Relaxed structures: I41/a BaWO4(101) on P42/mnm TiO2(101)

2 cells of BaWO4(101) on 3 of TiO2(101), with [010] along [10-1]; the film is strained by +0.1% and −2.7% in the plane and +1.9% along its normal. The learned potential PET-MAD placed the film on the substrate, for up to three pairs of terminations. DFT then relaxed up to 6 Å on each side of the interface, with the rest of the substrate held and the rest of the film rigid, and the same atoms of each slab alone.

The strained slab of I41/a BaWO4(101) alone (16 Ba, 64 O and 16 W atoms), relaxed in r2SCAN+rVV10:
96
Lattice="0 5.4581 0 -13.7624 0 0 0 0 33.6" pbc="T T F"
O -4.174 1.589 7.105
O -11.056 4.319 7.104
Ba -13.136 2.703 7.225
Ba -6.254 5.431 7.225
O -8.749 0.541 7.507
O -1.868 3.27 7.507
O -0.717 0.546 8.021
O -7.598 3.275 8.021
W -3.358 2.669 8.25
W -10.24 5.399 8.25
O -11.353 1.323 8.527
O -4.473 4.051 8.528
O -6.151 1.292 9.439
O -13.032 4.022 9.439
W -7.356 2.6 9.636
W -0.475 5.329 9.636
O -3.022 1.87 9.818
O -9.905 4.6 9.818
O -8.809 1.892 10.392
O -1.928 4.62 10.392
O -13.627 1.161 10.703
O -6.745 3.89 10.704
Ba -11.352 2.587 10.946
Ba -4.47 5.316 10.946
Ba -1.648 2.562 12.223
Ba -8.529 5.292 12.223
O -6.253 1.298 12.456
O -13.134 4.027 12.456
O -11.118 0.513 12.755
O -4.237 3.242 12.755
O -3.173 0.531 13.222
O -10.054 3.26 13.222
W -5.667 2.56 13.56
W -12.548 5.289 13.56
O 0.001 1.122 13.795
O -6.88 3.851 13.795
O -8.463 1.259 14.585
O -1.581 3.988 14.585
W -9.67 2.556 14.82
W -2.788 5.285 14.82
O -5.286 1.858 15.161
O -12.167 4.587 15.161
O -11.101 1.877 15.627
O -4.219 4.606 15.627
O -2.198 1.086 15.927
O -9.079 3.815 15.927
Ba -13.691 2.552 16.154
Ba -6.809 5.281 16.154
Ba -3.936 2.562 17.441
Ba -10.817 5.292 17.441
O -8.541 1.298 17.674
O -1.66 4.027 17.674
O -13.406 0.513 17.973
O -6.525 3.242 17.973
O -5.461 0.531 18.441
O -12.342 3.26 18.441
W -7.955 2.56 18.779
W -1.073 5.289 18.779
O -2.287 1.122 19.014
O -9.168 3.851 19.014
O -10.751 1.259 19.803
O -3.87 3.988 19.803
W -11.958 2.556 20.039
W -5.077 5.285 20.039
O -7.574 1.858 20.379
O -0.693 4.587 20.379
O -13.389 1.877 20.846
O -6.508 4.606 20.846
O -4.486 1.086 21.146
O -11.367 3.815 21.146
Ba -2.216 2.552 21.373
Ba -9.098 5.281 21.373
Ba -6.262 2.526 22.663
Ba -13.143 5.255 22.663
O -10.876 1.237 22.905
O -3.995 3.966 22.905
O -1.932 0.491 23.204
O -8.813 3.22 23.204
O -7.723 0.513 23.839
O -0.841 3.242 23.839
W -10.262 2.523 23.978
W -3.381 5.252 23.978
O -4.574 1.109 24.184
O -11.455 3.838 24.184
O -13.167 1.057 25.124
O -6.286 3.786 25.124
W -0.513 2.443 25.413
W -7.394 5.172 25.413
O -10.033 1.841 25.591
O -3.151 4.57 25.591
O -2.002 1.844 26.161
O -8.884 4.573 26.161
Ba -4.489 2.411 26.437
Ba -11.371 5.14 26.437
O -6.56 0.784 26.553
O -13.441 3.513 26.553
